Relaxed structures from a DFT study of interstitial H in amorphous In-Ga-Zn oxide (In:Ga:Zn = 3:2:1)

They can include metastable forms and reference structures, such as a clean host or a free molecule. Learned potentials proposed many of the starting structures, and made any amorphous part.

A periodic cell (Ga24HIn36O102Zn12, charge +1), relaxed in r2SCAN:
175
Lattice="13.0278 0 0 0 13.0278 0 0 0 13.0278" pbc="T T T"
Ga 0.477 0.244 0.013
O 11.854 1.321 0.002
Ga 2.771 5.581 0.165
O 7.582 5.941 0.185
In 3.672 0.817 0.292
O 8.917 0.998 0.306
O 7.029 2.889 0.303
O 8.546 10.183 0.267
In 6.255 10.988 0.271
O 9.768 7.915 0.658
O 4.462 6.082 0.76
O 3.964 2.981 0.863
In 12.812 5.107 0.901
Ga 10.338 9.823 0.911
O 5.74 12.892 1.109
Ga 2.854 10.635 1.17
In 7.671 8.192 1.308
O 1.194 9.859 1.334
O 10.711 11.718 1.272
In 10.447 2.401 1.355
O 1.805 4.776 1.443
Zn 7.522 4.453 1.555
In 7.382 1.222 1.732
O 0.431 12.613 1.768
O 3.573 8.652 1.919
O 11.696 3.852 2.007
Ga 2.676 3.235 2.168
O 9.28 5.544 2.191
O 6.539 10.147 2.214
O 3.161 0.751 2.324
O 1.055 2.38 2.325
O 8.633 2.873 2.445
O 12.407 6.596 2.386
Ga 4.923 6.056 2.57
In 10.442 7.289 2.644
O 11.184 9.42 2.579
In 12.847 10.746 2.576
O 3.855 11.102 2.647
Ga 1.409 0.672 2.856
O 6.127 4.724 2.907
O 5.948 7.607 2.923
Ga 4.974 9.41 2.902
Ga 10.312 12.662 2.893
O 11.08 1.303 3.051
O 8.462 12.805 3.107
O 8.618 8.335 3.199
In 4.871 12.912 3.177
O 6.213 1.526 3.476
Zn 2.743 7.843 3.543
In 12.56 2.928 3.673
O 3.483 3.173 3.83
O 3.542 6.103 3.754
Zn 7.569 11.133 3.83
In 9.145 4.3 3.902
O 11.398 11.683 4.054
O 1.077 10.964 4.314
In 5.589 3.324 4.42
In 12.843 6.385 4.414
O 0.706 4.494 4.503
O 1.15 7.96 4.538
O 4.07 9.225 4.529
Zn 2.986 11.039 4.511
O 0.666 0.949 4.572
H 10.214 1.439 4.556
In 7.268 7.478 4.553
O 11.034 4.054 4.69
O 5.938 11.797 4.672
Zn 7.824 1.057 4.778
O 11.048 7.634 4.779
In 10.652 9.733 4.852
O 3.591 12.889 5.002
In 2.671 4.656 5.097
O 7.573 3.651 5.203
O 8.711 6.108 5.23
O 8.861 10.692 5.212
O 9.662 1.305 5.357
In 12.82 12.204 5.541
In 2.2 1.154 6.041
O 6.825 8.897 6.071
In 1.099 9.289 6.071
O 6.501 1.151 6.201
O 4.504 4 6.181
Ga 5.221 12.873 6.154
O 12.278 10.285 6.253
Ga 11.456 4.323 6.444
O 6.307 6.284 6.396
In 4.8 9.576 6.42
Ga 7.733 5.014 6.485
O 12.357 5.973 6.585
O 2.484 6.064 6.643
In 10.169 6.958 6.653
O 2.79 10.34 6.683
Zn 10.568 1.477 7.048
O 12.115 2.73 7.009
O 1.874 2.941 7.109
Zn 4.43 5.937 7.076
O 10.117 9.021 7.14
O 1.033 12.767 7.141
In 8.321 10.239 7.177
O 9.897 4.878 7.262
O 3.861 0.794 7.369
O 5.174 11.413 7.386
Zn 7.199 2.039 7.734
Ga 0.986 6.329 7.678
Ga 6.743 7.734 7.667
O 4.803 7.89 7.825
O 0.504 8.185 7.793
In 3.862 2.986 7.94
O 7.445 4.108 8.042
O 8.439 7.004 8.026
Zn 11.757 9.518 8.049
In 3.122 11.911 8.132
O 11.202 12.978 8.114
O 9.053 1.823 8.26
Ga 0.356 3.115 8.309
O 7.929 11.887 8.446
O 7.065 9.312 8.677
O 0.66 4.907 8.898
O 4.358 4.965 8.888
O 5.67 2.308 9.004
In 9.336 3.848 9.127
In 0.002 12.745 9.085
In 9.462 12.977 9.321
O 2.421 7.134 9.37
O 12.35 10.638 9.432
In 6.093 11.085 9.377
Ga 3.973 8.225 9.451
O 11.328 3.729 9.6
O 4.006 10.005 9.642
O 0.249 1.872 9.746
O 1.861 12.114 9.724
O 3.114 2.3 9.802
In 6.273 4.325 9.757
Zn 0.883 8.344 9.804
Ga 8.623 7.081 9.877
O 4.567 12.469 10.017
Ga 4.615 1.257 10.127
O 6.935 6.416 10.212
O 12.214 7.521 10.181
Ga 3.385 5.757 10.253
In 12.111 5.478 10.481
O 7.912 3.275 10.593
O 9.739 5.766 10.552
O 9.237 8.555 10.806
O 9.902 1.259 10.943
O 9.762 11.508 10.935
O 4.45 7.2 10.98
In 1.687 2.906 11.153
Ga 12.629 10.532 11.226
In 2.974 11.106 11.155
In 11.612 2.495 11.259
O 1.267 9.627 11.286
O 6.876 10.902 11.316
Ga 8.575 10.166 11.394
O 2.668 4.741 11.55
O 5.425 4.72 11.636
Zn 10.968 7.967 11.654
O 12.607 12.306 11.687
O 4.994 1.6 11.88
O 13.021 3.998 11.872
Ga 8.53 2.403 12.047
Ga 6.261 6.445 11.955
O 11.623 6.199 12.548
In 10.456 12.764 12.456
O 1.754 1.492 12.616
O 9.956 3.532 12.6
O 11.779 9.532 12.589
Ga 5.33 3.251 12.703
O 2.092 7.257 12.781
O 6.221 8.164 12.825
O 4.197 10.228 12.806
In 9.613 5.638 12.85
In 4.085 8.112 12.966
Zn 0.759 8.594 13.004
O 2.465 12.079 12.977

A periodic cell (Ga24HIn36O102Zn12, charge +1), relaxed in HSE06:
175
Lattice="13.0278 0 0 0 13.0278 0 0 0 13.0278" pbc="T T T"
Ga 0.43 0.273 0.021
O 11.827 1.332 -0.001
Ga 2.767 5.594 0.148
O 7.602 5.887 0.166
In 3.639 0.831 0.29
O 8.918 1.011 0.321
O 7.016 2.865 0.302
O 8.566 10.184 0.273
In 6.235 11.018 0.27
O 9.767 7.916 0.663
O 3.931 2.984 0.831
O 4.45 6.076 0.77
In 12.794 5.117 0.906
Ga 10.36 9.825 0.903
O 5.766 12.899 1.123
Ga 2.881 10.642 1.159
In 7.687 8.251 1.303
O 1.216 9.882 1.324
O 10.715 11.727 1.27
In 10.432 2.41 1.364
O 1.782 4.79 1.411
Zn 7.521 4.449 1.556
In 7.391 1.225 1.745
O 0.449 12.622 1.762
O 3.586 8.656 1.922
O 11.706 3.839 1.991
Ga 2.666 3.269 2.147
O 9.283 5.547 2.218
O 6.537 10.142 2.185
O 3.17 0.742 2.319
O 1.065 2.39 2.342
O 8.629 2.882 2.45
O 12.384 6.586 2.402
Ga 4.924 6.071 2.575
In 10.431 7.293 2.638
O 11.206 9.429 2.568
In 12.862 10.752 2.56
O 3.875 11.107 2.637
Ga 1.423 0.683 2.854
O 6.118 4.731 2.899
O 5.944 7.616 2.949
Ga 4.982 9.416 2.901
Ga 10.329 12.67 2.892
O 11.083 1.314 3.05
O 8.48 12.809 3.112
O 8.615 8.341 3.185
In 4.879 12.921 3.169
O 6.211 1.537 3.481
Zn 2.754 7.858 3.556
In 12.557 2.948 3.66
O 3.492 3.223 3.789
O 3.543 6.117 3.754
Zn 7.59 11.151 3.848
In 9.135 4.309 3.908
O 11.41 11.679 4.049
O 1.089 10.946 4.292
In 5.579 3.34 4.398
In 12.838 6.403 4.411
O 0.698 4.509 4.497
In 7.28 7.499 4.544
O 4.083 9.253 4.534
Zn 2.998 11.046 4.498
O 0.696 0.928 4.57
H 10.212 1.444 4.575
O 1.162 7.95 4.566
O 5.948 11.816 4.65
O 11.015 4.028 4.69
Zn 7.821 1.062 4.789
O 11.026 7.641 4.773
In 10.669 9.733 4.848
O 3.601 12.892 5.001
In 2.668 4.668 5.072
O 7.555 3.671 5.19
O 8.685 6.121 5.244
O 8.873 10.655 5.228
O 9.662 1.294 5.368
In 12.853 12.177 5.506
In 2.194 1.122 6.062
O 6.819 8.886 6.063
In 1.112 9.278 6.088
Ga 5.223 12.862 6.146
O 6.511 1.122 6.221
O 4.477 3.973 6.166
O 12.295 10.271 6.234
Ga 11.44 4.332 6.435
O 6.287 6.277 6.415
In 4.797 9.564 6.43
Ga 7.702 5.017 6.483
O 2.468 6.031 6.647
O 12.341 5.979 6.553
In 10.144 6.966 6.646
O 2.791 10.331 6.697
O 12.093 2.75 7.024
Zn 10.562 1.471 7.065
O 1.869 2.899 7.122
Zn 4.414 5.924 7.088
O 1.005 12.751 7.126
O 10.127 9.012 7.158
In 8.337 10.22 7.192
O 9.899 4.9 7.267
O 3.853 0.774 7.371
O 5.179 11.4 7.375
Ga 0.952 6.31 7.647
Zn 7.187 2.028 7.75
Ga 6.735 7.732 7.655
O 4.8 7.897 7.829
O 0.513 8.168 7.793
In 3.851 2.979 7.939
O 7.447 4.106 8.042
O 8.429 7.021 8.033
Zn 11.777 9.521 8.045
In 3.149 11.895 8.14
O 11.197 12.997 8.159
O 9.041 1.814 8.276
Ga 0.355 3.107 8.3
O 7.955 11.856 8.469
O 7.05 9.316 8.656
O 0.615 4.906 8.869
O 4.363 4.951 8.893
O 5.653 2.313 9.007
In 9.324 3.837 9.115
In 0.01 12.743 9.07
In 9.463 12.978 9.338
O 2.454 7.139 9.388
O 12.338 10.656 9.434
In 6.107 11.083 9.38
Ga 3.997 8.224 9.469
O 11.29 3.734 9.628
O 0.238 1.877 9.742
O 4.021 10.003 9.659
O 1.867 12.1 9.703
O 3.106 2.302 9.805
In 6.276 4.321 9.757
Zn 0.904 8.305 9.817
Ga 8.617 7.088 9.881
O 4.58 12.468 9.992
Ga 4.602 1.254 10.124
O 6.945 6.394 10.224
O 12.237 7.497 10.204
Ga 3.411 5.758 10.261
In 12.097 5.467 10.485
O 7.915 3.282 10.592
O 9.748 5.801 10.567
O 9.227 8.569 10.8
O 9.887 1.262 10.958
O 4.476 7.194 10.988
O 9.742 11.529 10.957
In 2.974 11.102 11.146
In 1.677 2.907 11.151
Ga 12.627 10.543 11.222
In 11.596 2.497 11.259
O 1.264 9.641 11.271
O 6.87 10.89 11.33
Ga 8.576 10.173 11.408
O 2.654 4.748 11.538
O 5.42 4.7 11.633
Zn 10.963 7.962 11.642
O 12.594 12.305 11.71
O 4.967 1.582 11.882
O 13.012 3.99 11.852
Ga 6.28 6.413 11.965
Ga 8.526 2.411 12.052
In 10.438 12.773 12.468
O 1.728 1.482 12.602
O 9.944 3.533 12.614
O 11.615 6.181 12.559
O 11.776 9.533 12.572
Ga 5.324 3.231 12.697
In 9.613 5.634 12.834
O 2.125 7.28 12.774
O 6.242 8.115 12.847
O 4.214 10.207 12.802
In 4.118 8.103 12.981
Zn 0.796 8.622 12.989
O 2.522 12.075 12.959

A periodic cell (Ga24HIn36O102Zn12, charge -1), relaxed in r2SCAN:
175
Lattice="13.0278 0 0 0 13.0278 0 0 0 13.0278" pbc="T T T"
Ga 2.775 5.646 0.114
O 7.623 5.943 0.132
In 6.279 11.086 0.248
In 3.698 0.849 0.299
O 8.949 0.97 0.324
O 7.065 2.875 0.32
O 8.55 10.173 0.262
O 4.478 6.14 0.644
O 9.796 7.92 0.661
O 3.968 3.041 0.796
In 12.813 5.127 0.902
Ga 10.381 9.776 0.868
O 11.014 11.508 1.027
O 5.769 12.968 1.127
In 7.665 8.234 1.233
Ga 2.795 10.649 1.163
O 1.092 9.965 1.308
In 10.518 2.326 1.36
O 1.807 4.833 1.383
Zn 7.573 4.457 1.513
O 0.535 12.706 1.732
In 7.445 1.236 1.805
O 3.491 8.776 1.803
O 11.683 3.876 1.983
Ga 2.698 3.308 2.111
O 9.279 5.555 2.168
O 6.542 10.272 2.184
O 3.209 0.845 2.327
O 1.082 2.469 2.334
O 12.376 6.606 2.389
In 12.649 10.963 2.444
O 8.708 2.875 2.467
Ga 4.963 6.126 2.466
O 5.918 7.735 2.557
O 3.841 11.172 2.602
O 6.095 4.711 2.741
In 10.414 7.321 2.661
O 11.126 9.446 2.651
Ga 4.969 9.47 2.787
Ga 1.45 0.762 2.85
O 11.285 1.375 3.051
O 8.475 12.887 3.142
O 8.549 8.277 3.178
In 4.89 12.952 3.189
Zn 2.702 7.899 3.4
O 6.208 1.593 3.526
O 3.488 6.148 3.54
In 12.559 2.983 3.682
O 3.497 3.278 3.766
Zn 7.584 11.24 3.815
Ga 10.157 0.193 3.867
In 9.173 4.349 3.895
O 1.047 10.944 4.207
O 11.353 11.811 4.155
In 5.563 3.441 4.35
In 12.788 6.368 4.422
In 7.16 7.409 4.441
O 4.097 9.222 4.422
Zn 2.959 11.049 4.443
O 0.723 4.518 4.519
O 1.196 7.861 4.529
O 0.733 0.953 4.575
O 11.066 4.202 4.69
O 5.908 11.775 4.674
H 5.781 6.378 4.777
O 11.027 7.628 4.783
In 10.65 9.774 4.833
Zn 7.773 1.405 4.941
In 2.705 4.778 5.008
O 3.59 12.896 4.991
O 7.585 3.613 5.178
O 8.835 10.705 5.193
O 8.661 6.082 5.28
O 9.623 1.085 5.387
In 12.915 12.164 5.516
In 1.124 9.247 5.994
In 2.216 1.141 6.062
O 4.474 4 6.142
O 6.863 8.775 6.113
O 12.328 10.253 6.207
Ga 5.216 12.845 6.152
O 6.444 1.147 6.302
In 4.854 9.542 6.316
Ga 11.434 4.328 6.476
Ga 7.799 4.931 6.565
O 12.339 5.974 6.627
O 2.505 6.059 6.643
In 10.151 6.977 6.638
O 2.816 10.321 6.571
Zn 10.573 1.371 7.011
O 12.083 2.711 6.995
O 1.866 2.897 7.143
Zn 4.435 5.915 7.126
O 6.374 6.029 7.08
O 10.144 9.083 7.071
In 8.301 10.187 7.15
O 1.066 12.724 7.146
O 9.859 4.841 7.283
O 3.86 0.745 7.388
O 5.184 11.365 7.364
Ga 1.005 6.33 7.689
O 0.537 8.193 7.749
Ga 6.774 7.684 7.783
O 4.758 7.935 7.756
Zn 7.22 1.878 7.867
In 3.87 2.955 7.921
Zn 11.785 9.529 7.992
O 7.54 3.893 8.063
O 8.599 7.117 8.082
In 3.123 11.83 8.082
O 11.253 12.921 8.131
O 9.102 1.706 8.296
Ga 0.342 3.082 8.297
O 7.949 11.843 8.438
O 7.064 9.289 8.72
O 0.67 4.874 8.882
O 4.324 4.9 8.902
O 5.658 2.283 9.023
In 0.04 12.717 9.117
In 9.366 3.728 9.153
O 2.383 7.113 9.321
In 9.516 12.885 9.334
Ga 3.923 8.237 9.364
O 12.425 10.568 9.415
In 6.103 11.069 9.362
O 11.356 3.683 9.584
O 3.975 10.016 9.585
O 0.261 1.851 9.743
In 6.302 4.331 9.682
O 1.924 12.136 9.697
O 3.115 2.273 9.797
Zn 0.868 8.384 9.769
Ga 8.697 7.04 9.904
O 4.616 12.45 10.05
Ga 4.608 1.236 10.138
O 12.232 7.461 10.088
Ga 3.379 5.766 10.219
O 6.979 6.397 10.162
In 12.14 5.437 10.461
O 7.916 3.229 10.618
O 9.783 5.716 10.587
O 9.259 8.525 10.842
O 4.445 7.218 10.883
O 9.819 11.447 10.933
O 9.931 1.205 10.955
In 1.706 2.924 11.131
In 3.015 11.128 11.137
O 1.34 9.638 11.249
Ga 12.679 10.511 11.224
In 11.638 2.452 11.254
O 6.921 10.954 11.302
Ga 8.586 10.143 11.395
O 2.653 4.773 11.521
O 5.467 4.708 11.585
Zn 11.018 7.922 11.575
O 12.699 12.313 11.58
O 5.028 1.597 11.88
O -0.001 3.978 11.854
Ga 6.29 6.43 11.907
Ga 8.557 2.366 12.069
O 11.655 6.192 12.525
O 11.886 9.395 12.51
In 10.491 12.72 12.482
O 1.792 1.525 12.602
O 9.991 3.491 12.61
Ga 5.381 3.257 12.68
O 2.114 7.321 12.729
O 6.264 8.175 12.669
O 4.241 10.292 12.776
In 9.658 5.608 12.857
In 4.134 8.17 12.878
O 2.475 12.11 12.949
Ga 0.547 0.227 12.983
O 11.905 1.284 13.002
Zn 0.766 8.626 13.018

A periodic cell (Ga24HIn36O102Zn12, charge -1), relaxed in HSE06:
175
Lattice="13.0278 0 0 0 13.0278 0 0 0 13.0278" pbc="T T T"
Ga 2.781 5.643 0.095
O 7.66 5.857 0.158
In 6.21 11.114 0.235
In 3.657 0.849 0.292
O 8.978 1.012 0.336
O 7.053 2.831 0.293
O 8.578 10.19 0.269
O 4.476 6.124 0.654
O 9.765 7.916 0.695
O 3.953 3.026 0.781
Ga 10.405 9.761 0.83
In 12.844 5.177 0.998
O 11.057 11.49 0.984
Ga 2.798 10.626 1.136
O 5.778 12.977 1.126
In 7.658 8.326 1.27
O 1.089 9.957 1.267
In 10.521 2.365 1.361
O 1.828 4.845 1.385
Zn 7.575 4.425 1.514
O 0.544 12.708 1.712
In 7.458 1.235 1.797
O 3.497 8.767 1.797
O 11.705 3.883 1.994
Ga 2.707 3.313 2.107
O 6.528 10.249 2.12
O 9.317 5.582 2.225
O 3.204 0.84 2.318
O 1.092 2.483 2.353
In 12.66 10.956 2.412
O 8.702 2.899 2.458
Ga 4.973 6.125 2.472
O 12.361 6.621 2.477
O 5.918 7.736 2.584
O 11.127 9.463 2.643
O 3.849 11.169 2.566
O 6.083 4.695 2.73
In 10.407 7.358 2.701
Ga 1.444 0.768 2.836
Ga 4.966 9.468 2.774
O 11.291 1.397 3.036
O 8.499 12.893 3.126
O 8.539 8.307 3.204
In 4.889 12.958 3.162
Zn 2.718 7.894 3.414
O 6.209 1.597 3.505
O 3.512 6.152 3.566
In 12.562 3.002 3.682
Ga 10.179 0.206 3.85
O 3.504 3.297 3.754
In 9.18 4.356 3.903
Zn 7.616 11.274 3.852
O 11.363 11.818 4.148
O 1.055 10.933 4.17
In 5.561 3.443 4.333
In 7.172 7.399 4.442
O 4.107 9.246 4.42
Zn 2.968 11.043 4.412
O 0.71 4.537 4.535
In 12.788 6.399 4.481
O 0.755 0.932 4.566
O 1.218 7.859 4.562
O 5.909 11.78 4.622
O 11.046 4.139 4.717
H 5.836 6.317 4.768
O 11.014 7.66 4.812
In 10.657 9.79 4.838
Zn 7.777 1.423 4.931
In 2.699 4.775 4.997
O 3.597 12.884 4.972
O 7.583 3.617 5.16
O 8.848 10.696 5.231
O 8.67 6.084 5.299
O 9.631 1.08 5.367
In 12.946 12.139 5.475
In 1.138 9.244 6.013
In 2.218 1.102 6.06
O 4.467 3.978 6.133
O 6.857 8.761 6.099
Ga 5.21 12.816 6.117
O 12.342 10.245 6.189
O 6.442 1.104 6.273
In 4.848 9.522 6.32
Ga 11.403 4.331 6.491
Ga 7.799 4.915 6.563
O 12.289 5.983 6.636
O 2.816 10.321 6.574
O 2.487 6.013 6.652
In 10.129 6.986 6.655
Zn 10.579 1.32 6.993
O 12.037 2.732 7.061
O 1.876 2.859 7.122
Zn 4.431 5.886 7.129
O 6.38 6.008 7.096
O 10.148 9.08 7.098
O 1.038 12.718 7.125
In 8.312 10.164 7.178
O 9.813 4.815 7.286
O 5.19 11.348 7.337
O 3.857 0.724 7.37
Ga 1.002 6.318 7.709
O 4.748 7.916 7.735
O 0.555 8.184 7.744
Ga 6.774 7.674 7.75
Zn 7.148 1.84 7.854
In 3.869 2.945 7.914
O 7.501 3.844 8.036
Zn 11.803 9.534 7.989
O 8.594 7.121 8.111
In 3.144 11.818 8.081
O 9.047 1.623 8.248
O 11.24 12.93 8.171
Ga 0.378 3.072 8.27
O 7.963 11.796 8.48
O 7.014 9.28 8.687
O 0.636 4.854 8.865
O 4.34 4.876 8.908
O 5.635 2.272 9.04
In 9.338 3.565 9.055
In 0.039 12.718 9.11
O 2.404 7.088 9.308
Ga 3.941 8.223 9.355
O 12.395 10.594 9.418
In 6.098 11.058 9.359
In 9.514 12.88 9.356
O 3.964 10.003 9.573
O 0.218 1.872 9.723
O 11.228 3.788 9.686
In 6.32 4.337 9.681
O 1.919 12.118 9.667
O 3.083 2.255 9.772
Zn 0.913 8.368 9.772
Ga 8.669 7.118 9.94
O 4.603 12.435 10.008
Ga 4.572 1.219 10.128
O 12.305 7.439 10.087
Ga 3.41 5.76 10.225
O 7.012 6.363 10.212
In 12.157 5.455 10.537
O 7.952 3.289 10.605
O 9.227 8.678 10.742
O 9.898 6.074 10.816
O 9.909 1.262 10.945
O 4.452 7.219 10.87
O 9.79 11.53 10.975
In 1.693 2.918 11.115
In 2.992 11.11 11.118
O 1.323 9.649 11.236
Ga 12.657 10.512 11.22
In 11.617 2.49 11.258
O 6.885 10.978 11.318
Ga 8.569 10.219 11.419
O 2.663 4.76 11.51
Zn 10.96 7.902 11.454
O 5.476 4.683 11.588
O 12.701 12.312 11.576
O 0.013 3.958 11.827
O 4.977 1.573 11.87
Ga 6.351 6.364 11.965
Ga 8.577 2.424 12.073
O 11.848 9.358 12.455
In 10.483 12.759 12.507
O 1.772 1.509 12.575
O 9.989 3.545 12.646
O 11.765 6.212 12.621
Ga 5.37 3.223 12.668
O 2.142 7.323 12.722
O 6.288 8.111 12.703
O 4.23 10.253 12.746
In 4.164 8.141 12.876
O 2.513 12.096 12.928
Ga 0.512 0.241 12.972
O 11.889 1.302 12.989
In 9.725 5.687 12.959
Zn 0.75 8.605 12.978

A periodic cell (Ga24HIn36O102Zn12, charge +1), relaxed in r2SCAN:
175
Lattice="13.0278 0 0 0 13.0278 0 0 0 13.0278" pbc="T T T"
O 7.597 5.857 0.122
Ga 2.779 5.619 0.161
In 3.663 0.85 0.303
O 8.945 0.983 0.302
O 7.037 2.864 0.323
O 8.527 10.205 0.277
In 6.25 11.047 0.258
O 9.735 7.95 0.714
O 4.477 6.098 0.757
O 3.966 3.03 0.856
In 12.795 5.134 0.879
Ga 10.378 9.789 0.868
O 11.015 11.513 1.033
O 5.767 12.919 1.146
Ga 2.814 10.67 1.173
In 10.509 2.341 1.323
O 1.147 9.929 1.331
O 1.793 4.835 1.438
In 7.676 8.31 1.368
Zn 7.526 4.44 1.534
O 0.513 12.698 1.719
In 7.441 1.205 1.774
O 3.569 8.669 1.908
O 11.657 3.893 1.977
Ga 2.679 3.3 2.152
O 9.236 5.613 2.184
O 6.529 10.177 2.205
O 3.19 0.8 2.333
O 1.069 2.448 2.333
O 8.697 2.86 2.439
O 12.378 6.603 2.383
In 12.682 10.935 2.429
Ga 4.963 6.08 2.556
O 11.163 9.435 2.649
O 3.855 11.13 2.636
In 10.427 7.328 2.667
Ga 1.43 0.74 2.849
O 6.182 4.762 2.94
O 5.988 7.636 2.909
Ga 4.957 9.444 2.891
O 11.247 1.394 3.043
O 8.507 12.773 3.018
In 4.876 12.947 3.198
O 8.629 8.46 3.326
O 6.244 1.558 3.521
Zn 2.74 7.836 3.495
Ga 10.164 0.144 3.748
In 12.551 2.983 3.661
Zn 7.52 11.244 3.718
O 3.488 3.224 3.811
In 9.185 4.333 3.84
O 3.593 6.122 3.752
O 11.343 11.768 4.14
O 1.039 10.938 4.226
In 5.563 3.359 4.412
In 12.811 6.368 4.41
O 0.704 4.507 4.523
O 1.189 7.87 4.547
O 4.083 9.224 4.516
Zn 2.942 11.052 4.468
O 0.71 0.936 4.57
In 7.265 7.458 4.574
O 11.034 4.107 4.696
O 5.931 11.787 4.686
O 11.046 7.62 4.792
In 10.695 9.74 4.808
Zn 7.779 1.407 4.966
O 3.59 12.888 5.008
In 2.673 4.694 5.084
O 7.649 3.554 5.185
O 8.712 6.072 5.201
O 8.873 10.936 5.345
O 9.537 0.716 5.418
H 9.133 11.876 5.52
In 12.898 12.158 5.522
In 1.128 9.248 6.019
In 2.189 1.151 6.056
O 6.892 8.912 6.105
O 4.499 4.01 6.18
O 12.308 10.237 6.219
Ga 5.197 12.876 6.166
O 6.372 1.236 6.276
O 6.353 6.253 6.397
In 4.827 9.596 6.389
Ga 11.419 4.295 6.464
Ga 7.795 4.951 6.483
O 12.307 5.951 6.618
In 10.171 6.941 6.638
O 2.794 10.337 6.634
O 2.483 6.047 6.66
Zn 10.531 1.356 6.974
O 12.054 2.676 6.987
O 10.116 9.051 7.042
O 1.849 2.932 7.114
Zn 4.438 5.923 7.078
O 9.83 4.843 7.243
O 1.032 12.745 7.155
In 8.33 10.148 7.329
O 3.827 0.781 7.393
O 5.167 11.413 7.394
Ga 0.975 6.308 7.682
Ga 6.737 7.697 7.68
Zn 7.164 1.988 7.839
O 4.802 7.883 7.784
O 0.525 8.171 7.757
In 3.846 2.98 7.94
O 7.423 4.08 8.044
O 8.478 7.051 8.023
Zn 11.807 9.473 8.002
In 3.086 11.888 8.104
O 11.195 12.93 8.133
O 9.046 1.788 8.225
Ga 0.314 3.076 8.29
O 7.917 11.854 8.465
O 7.02 9.257 8.748
O 0.648 4.87 8.882
O 4.361 4.961 8.886
O 5.637 2.303 9.04
In 9.319 3.801 9.128
In 13.014 12.707 9.123
In 9.464 12.95 9.334
O 2.43 7.127 9.36
Ga 3.979 8.219 9.424
O 12.361 10.569 9.421
In 6.055 11.073 9.395
O 11.321 3.697 9.554
O 4.013 9.998 9.619
O 0.238 1.856 9.741
O 1.869 12.101 9.712
O 3.098 2.313 9.807
In 6.265 4.312 9.766
Zn 0.891 8.34 9.79
Ga 8.623 7.057 9.88
O 12.215 7.467 10.055
O 4.559 12.464 10.05
Ga 4.576 1.25 10.15
O 6.929 6.404 10.188
Ga 3.402 5.762 10.255
In 12.102 5.444 10.443
O 9.738 5.732 10.521
O 7.897 3.225 10.589
O 9.23 8.536 10.81
O 9.898 1.231 10.937
O 9.761 11.477 10.926
O 4.468 7.213 10.967
In 1.671 2.939 11.137
In 2.988 11.107 11.145
In 11.607 2.468 11.225
Ga 12.665 10.499 11.22
O 1.32 9.617 11.257
O 6.871 10.901 11.314
Ga 8.566 10.153 11.409
O 2.645 4.774 11.55
Zn 10.999 7.94 11.527
O 5.41 4.719 11.633
O 12.67 12.303 11.583
O 4.994 1.6 11.894
O 12.993 4.001 11.852
Ga 6.276 6.44 11.954
Ga 8.539 2.379 12.055
O 11.602 6.216 12.509
O 11.868 9.382 12.515
In 10.474 12.717 12.472
O 1.767 1.528 12.599
O 9.969 3.511 12.584
Ga 5.348 3.251 12.707
In 9.621 5.623 12.842
O 2.117 7.299 12.784
O 6.25 8.14 12.849
O 4.206 10.255 12.818
Ga 0.514 0.238 12.973
O 11.881 1.296 12.977
In 4.11 8.141 12.954
Zn 0.762 8.615 13.025
O 2.475 12.108 12.951
